Relaxed point defects in Mg6TiO8 (Fm-3m)

Each is one defect in a periodic cell, named by the atoms that it adds and removes. Nearby atoms may have rearranged, and its site needn't be the most stable one. Unless it was free, the lattice is the bulk crystal's, which may come from another functional.

One interstitial Mg atom (Mg79O104Ti13, charge +2), relaxed in r2SCAN:
196
Lattice="12.6409 0 -4.2136 4.2136 -12.6409 0 0 4.2136 -12.6409" pbc="T T T"
Ti 16.85 -8.423 -16.85
O 12.638 -4.214 -14.895
O 8.412 -0.001 -14.911
O 10.529 -6.327 -14.751
O 10.527 -2.103 -14.752
O 10.528 2.103 -14.753
Mg 10.542 -8.424 -14.738
Mg 14.745 -8.426 -14.747
Mg 12.639 -6.322 -14.745
O 14.751 -6.315 -14.741
Mg 10.534 -4.217 -14.744
Mg 14.732 -4.216 -14.747
Mg 8.432 -2.118 -14.738
Mg 12.634 -2.108 -14.747
Mg 10.534 0 -14.736
Mg 8.431 2.116 -14.739
Mg 12.637 2.11 -14.747
O 12.641 -8.426 -14.599
O 12.637 0.001 -14.603
O 4.213 -1.949 -12.652
O 2.267 -0.002 -12.655
O 6.159 -0.002 -12.656
O 4.213 1.943 -12.655
O 6.169 -8.425 -12.64
O 10.683 -8.427 -12.64
Ti 12.641 -8.427 -12.641
O 14.599 -8.428 -12.642
O 4.213 -6.465 -12.637
O 12.64 -6.469 -12.641
Mg 6.321 -6.321 -12.635
Mg 10.535 -6.323 -12.639
Mg 14.738 -6.329 -12.645
O 8.427 -6.174 -12.638
O 6.468 -4.216 -12.635
Ti 8.431 -4.218 -12.637
O 10.385 -4.215 -12.641
O 14.91 -4.212 -12.626
O 8.428 -2.258 -12.639
Mg 6.331 -2.117 -12.636
Mg 10.534 -2.107 -12.641
O 12.64 -1.956 -12.643
Ti 4.214 0 -12.616
O 10.683 0.001 -12.642
Ti 12.637 0.003 -12.645
O 12.641 1.96 -12.643
Mg 2.096 2.117 -12.636
Mg 6.33 2.115 -12.637
Mg 10.533 2.109 -12.642
O 8.428 2.255 -12.641
O 4.212 -8.427 -10.682
O 12.641 -8.429 -10.682
O 8.431 -4.215 -10.678
O 4.214 -0.001 -10.71
O 12.641 0.005 -10.683
Mg 14.701 -4.213 -10.58
Mg 6.321 -8.428 -10.534
Mg 10.537 -8.429 -10.535
Mg 14.74 -8.431 -10.543
Mg 4.213 -6.332 -10.534
O 6.317 -6.317 -10.527
Mg 8.431 -6.324 -10.534
O 10.54 -6.317 -10.528
Mg 12.637 -6.33 -10.542
O 14.745 -6.324 -10.537
Mg 6.337 -4.217 -10.533
Mg 10.534 -4.215 -10.546
O 2.114 -2.107 -10.534
Mg 4.214 -2.107 -10.534
O 6.313 -2.107 -10.534
Mg 8.434 -2.106 -10.535
O 10.541 -2.111 -10.53
Mg 12.636 -2.096 -10.544
Mg 2.091 0.003 -10.535
Mg 6.336 0.002 -10.535
Mg 10.535 0.003 -10.537
O 2.111 2.103 -10.541
Mg 4.214 2.118 -10.533
O 6.317 2.101 -10.54
Mg 8.429 2.108 -10.536
O 10.54 2.113 -10.53
Mg 12.639 2.107 -10.55
O 8.429 -8.428 -10.385
O 4.214 -4.213 -10.359
O 12.656 -4.213 -10.37
O 8.43 0 -10.387
Ti 4.214 -4.214 -8.453
O 12.642 -10.683 -8.428
Mg 14.736 -10.535 -8.428
O 6.472 -8.429 -8.428
Ti 8.431 -8.432 -8.431
O 10.387 -8.43 -8.427
O 14.912 -8.413 -8.427
O 8.433 -6.47 -8.427
Mg 14.702 -6.367 -8.427
Mg 6.332 -6.33 -8.432
Mg 10.535 -6.337 -8.429
O 4.214 -6.157 -8.413
O 12.656 -6.159 -8.425
O 6.16 -4.212 -8.413
O 10.71 -4.214 -8.426
Ti 12.616 -4.214 -8.427
O 4.214 -2.265 -8.417
O 12.655 -2.267 -8.425
Mg 2.096 -2.097 -8.432
Mg 6.333 -2.098 -8.432
Mg 10.535 -2.091 -8.43
O 8.433 -1.96 -8.429
O 1.96 0.002 -8.433
O 6.47 -0.001 -8.433
Ti 8.431 0.004 -8.431
O 10.39 0.004 -8.428
Mg 2.106 2.107 -8.433
Mg 6.324 2.107 -8.431
O 4.214 2.251 -8.431
O 8.43 -8.433 -6.468
O 12.652 -4.213 -6.478
O 8.429 0.001 -6.471
Mg 4.215 -6.367 -6.367
Mg 6.368 -4.214 -6.367
Mg 4.214 -2.059 -6.369
O 6.321 -10.534 -6.313
Mg 8.43 -10.535 -6.336
O 10.53 -10.541 -6.317
Mg 12.641 -10.534 -6.32
O 14.752 -10.527 -6.324
Mg 6.33 -8.432 -6.331
Mg 10.535 -8.434 -6.321
Mg 14.738 -8.432 -6.31
O 6.326 -6.325 -6.325
Mg 8.432 -6.332 -6.329
O 10.534 -6.313 -6.32
Mg 12.636 -6.331 -6.31
O 14.743 -6.325 -6.315
O 4.214 -4.212 -6.336
Mg 10.534 -4.214 -6.321
O 2.102 -2.102 -6.325
O 6.325 -2.102 -6.326
Mg 8.432 -2.097 -6.33
O 10.534 -2.114 -6.321
Mg 12.636 -2.095 -6.311
Mg 2.098 0.005 -6.332
Mg 6.33 0.004 -6.331
Mg 10.533 0.006 -6.319
O 4.216 -8.413 -6.158
O 12.639 -8.428 -6.169
O 8.417 -4.214 -6.162
O 4.212 -0.014 -6.16
O 12.638 0.006 -6.173
O 8.426 -10.71 -4.213
Mg 6.32 -10.534 -4.214
Mg 10.546 -10.534 -4.213
Mg 14.744 -10.534 -4.21
O 4.215 -10.359 -4.214
O 12.64 -10.386 -4.212
Ti 4.214 -8.453 -4.213
O 6.162 -8.417 -4.213
O 10.679 -8.432 -4.213
Ti 12.637 -8.432 -4.21
O 14.598 -8.427 -4.208
O 12.635 -6.468 -4.211
Mg 6.367 -6.368 -4.213
O 4.215 -6.336 -4.213
Mg 10.534 -6.337 -4.211
Mg 14.736 -6.33 -4.208
O 8.413 -6.16 -4.215
O 2.091 -4.213 -4.212
Mg 4.213 -4.214 -4.214
O 6.336 -4.214 -4.215
Ti 8.452 -4.214 -4.214
O 10.358 -4.214 -4.214
O 8.413 -2.269 -4.215
Mg 2.06 -2.059 -4.214
O 4.212 -2.091 -4.214
Mg 6.366 -2.061 -4.214
Mg 10.534 -2.091 -4.211
O 12.636 -1.958 -4.214
O 2.265 -0.011 -4.214
Ti 4.213 0.025 -4.213
O 6.156 -0.015 -4.214
O 10.681 0.002 -4.214
O 4.215 -8.414 -2.267
O 4.211 -0.015 -2.268
Mg 4.211 -10.534 -2.091
O 6.32 -10.534 -2.114
Mg 8.429 -10.535 -2.091
Mg 6.329 -8.432 -2.095
Mg 4.214 -6.368 -2.059
O 6.325 -6.326 -2.102
Mg 2.059 -4.214 -2.06
O 4.213 -4.215 -2.091
Mg 6.366 -4.214 -2.061
O 2.101 -2.102 -2.102
Mg 4.213 -2.061 -2.06
O 6.323 -2.104 -2.104
Mg 2.096 0.005 -2.096
O 8.427 -8.433 -1.958

Mg in place of one Ti atom (Mg79O104Ti12, charge -2), loosely relaxed in r2SCAN:
195
Lattice="12.6409 0 -4.2136 4.2136 -12.6409 0 0 4.2136 -12.6409" pbc="T T T"
O 12.638 -4.21 -14.896
O 8.424 -0.001 -14.895
Mg 14.805 -8.426 -14.804
Mg 12.653 -6.328 -14.756
Mg 14.756 -4.226 -14.756
Mg 10.543 0.013 -14.756
Mg 8.44 2.118 -14.756
Mg 12.641 2.165 -14.804
O 10.534 -6.319 -14.747
O 14.733 -6.304 -14.731
Mg 10.533 -4.214 -14.745
O 10.534 -2.105 -14.747
Mg 12.641 -2.109 -14.747
O 10.519 2.092 -14.732
O 12.629 -8.426 -14.588
O 12.641 -0.012 -14.589
Mg 14.757 -6.327 -12.652
Ti 12.64 0.011 -12.651
Mg 10.543 2.117 -12.653
Mg 4.214 -8.426 -12.639
O 6.255 -8.426 -12.641
O 10.682 -8.426 -12.637
Ti 12.651 -8.426 -12.649
O 14.589 -8.426 -12.628
O 12.64 -6.467 -12.637
O 4.213 -6.384 -12.64
Mg 6.264 -6.377 -12.639
Mg 10.538 -6.32 -12.641
O 8.44 -6.161 -12.641
O 6.479 -4.199 -12.641
Ti 8.416 -4.222 -12.64
O 10.389 -4.209 -12.639
O 14.896 -4.208 -12.638
O 8.431 -2.25 -12.64
Mg 6.321 -2.1 -12.64
Mg 10.533 -2.108 -12.641
O 4.217 -1.957 -12.641
O 12.641 -1.962 -12.638
O 2.265 -0.011 -12.64
Ti 4.204 0.013 -12.641
O 6.176 -0.001 -12.641
O 10.682 -0.002 -12.639
O 12.641 1.949 -12.627
O 4.227 1.951 -12.64
Mg 6.324 2.108 -12.641
Mg 2.05 2.166 -12.64
O 8.425 2.256 -12.638
O 12.638 -8.427 -10.677
O 8.431 -4.21 -10.682
O 4.217 0 -10.682
O 12.641 -0.002 -10.682
O 4.213 -8.426 -10.597
Mg 6.263 -8.425 -10.591
Mg 4.214 -6.376 -10.591
Mg 10.539 -8.425 -10.533
Mg 14.748 -8.427 -10.53
O 6.336 -6.303 -10.517
Mg 8.415 -6.328 -10.542
O 10.533 -6.318 -10.533
Mg 12.642 -6.319 -10.531
O 14.748 -6.319 -10.534
Mg 6.312 -4.224 -10.543
Mg 10.535 -4.212 -10.533
O 2.107 -2.106 -10.533
Mg 4.213 -2.101 -10.535
O 6.32 -2.107 -10.532
Mg 8.427 -2.105 -10.535
O 10.533 -2.106 -10.531
Mg 12.64 -2.105 -10.538
Mg 2.098 0.014 -10.542
Mg 6.322 0.003 -10.533
Mg 10.534 0.001 -10.537
O 2.123 2.093 -10.518
Mg 4.202 2.117 -10.542
O 6.319 2.108 -10.533
Mg 8.429 2.108 -10.533
O 10.534 2.107 -10.533
O 8.44 -8.426 -10.374
O 4.213 -4.198 -10.373
O 12.641 -4.216 -10.389
O 8.424 0.001 -10.388
O 12.638 -10.681 -8.429
Mg 10.534 -10.533 -8.426
Mg 14.757 -10.541 -8.413
O 6.479 -8.426 -8.414
Ti 8.417 -8.426 -8.436
O 10.389 -8.426 -8.422
O 14.896 -8.422 -8.429
O 8.429 -6.468 -8.423
Mg 6.312 -6.326 -8.438
Mg 10.534 -6.32 -8.427
Mg 14.746 -6.318 -8.425
O 4.213 -6.163 -8.415
O 12.64 -6.174 -8.429
Ti 4.214 -4.227 -8.435
O 6.172 -4.208 -8.425
O 10.682 -4.216 -8.429
Ti 12.64 -4.201 -8.417
O 4.213 -2.254 -8.424
O 12.641 -2.264 -8.439
Mg 2.107 -2.105 -8.428
Mg 6.32 -2.104 -8.426
Mg 10.543 -2.097 -8.414
O 8.425 -1.957 -8.43
O 1.959 -0.001 -8.425
O 6.465 0.001 -8.431
Ti 8.437 0.001 -8.415
O 10.375 0.002 -8.44
Mg 2.098 2.118 -8.439
O 4.216 2.256 -8.424
O 8.431 -8.426 -6.464
O 4.214 -4.208 -6.463
O 12.641 -4.225 -6.478
O 8.414 0.002 -6.478
Mg 4.214 -10.532 -6.319
O 6.32 -10.534 -6.32
Mg 8.426 -10.531 -6.32
O 10.535 -10.534 -6.32
Mg 12.653 -10.541 -6.311
O 14.732 -10.518 -6.334
Mg 6.321 -8.427 -6.317
Mg 10.532 -8.428 -6.32
Mg 14.757 -8.439 -6.312
Mg 4.214 -6.317 -6.315
O 6.321 -6.32 -6.321
Mg 8.427 -6.319 -6.318
O 10.534 -6.318 -6.32
Mg 12.641 -6.323 -6.32
O 14.748 -6.319 -6.32
Mg 2.107 -4.213 -6.32
Mg 6.32 -4.213 -6.32
Mg 10.542 -4.201 -6.311
O 2.106 -2.107 -6.318
Mg 4.212 -2.105 -6.321
O 6.322 -2.107 -6.32
Mg 8.439 -2.096 -6.311
O 10.518 -2.122 -6.335
Mg 12.64 -2.048 -6.262
Mg 2.107 0 -6.324
Mg 6.315 0 -6.32
Mg 10.591 0 -6.263
O 12.641 0.002 -6.253
O 4.214 -8.42 -6.17
O 12.638 -8.424 -6.172
O 8.424 -4.214 -6.171
O 4.215 0.003 -6.176
O 8.429 -10.682 -4.216
Mg 14.804 -10.591 -4.212
Mg 6.311 -10.54 -4.2
Mg 10.53 -10.533 -4.213
O 4.213 -10.377 -4.225
O 12.628 -10.376 -4.213
Ti 4.214 -8.438 -4.2
O 6.172 -8.421 -4.216
O 10.678 -8.424 -4.211
Ti 12.651 -8.438 -4.214
O 14.589 -8.413 -4.214
O 4.213 -6.464 -4.217
O 12.637 -6.468 -4.213
Mg 6.321 -6.317 -4.211
Mg 10.534 -6.324 -4.213
O 8.424 -6.176 -4.213
O 1.958 -4.214 -4.215
O 6.465 -4.215 -4.213
Ti 8.439 -4.204 -4.213
O 10.376 -4.225 -4.213
O 8.414 -2.265 -4.213
Mg 2.098 -2.096 -4.201
Mg 6.317 -2.105 -4.213
O 4.216 -1.958 -4.216
Mg 10.591 -2.048 -4.213
O 12.641 -2.041 -4.213
O 2.265 0.003 -4.226
Ti 4.203 0 -4.204
O 6.172 0.002 -4.216
O 10.599 0.001 -4.213
O 4.213 -8.413 -2.261
O 4.226 0.001 -2.265
O 6.335 -10.518 -2.12
Mg 8.414 -10.541 -2.097
Mg 6.311 -8.438 -2.098
Mg 4.213 -6.316 -2.107
O 6.32 -6.321 -2.105
Mg 8.427 -6.319 -2.107
Mg 2.097 -4.2 -2.097
Mg 6.321 -4.212 -2.107
O 2.122 -2.121 -2.122
Mg 4.201 -2.097 -2.098
O 6.321 -2.106 -2.106
Mg 6.321 0.001 -2.106
Mg 4.213 -10.589 -2.048
O 8.43 -8.423 -1.957
O 4.216 -4.215 -1.959
Mg 2.05 0.001 -2.049
Mg 2.106 -6.319 0.001
